Relaxed crystal structures

ZrFeAl (Cmcm), relaxed in r2SCAN:
{"group": "Cmcm", "cell": {"a": 5.14, "b": 8.961, "c": 8.446}, "sites": [["Zr", "8f", 0, 0.3365, 0.0655], ["Al", "4a", 0, 0, 0], ["Al", "4c", 0, 0.8227, 0.25], ["Fe", "8g", 0.2559, 0.0807, 0.25]]}
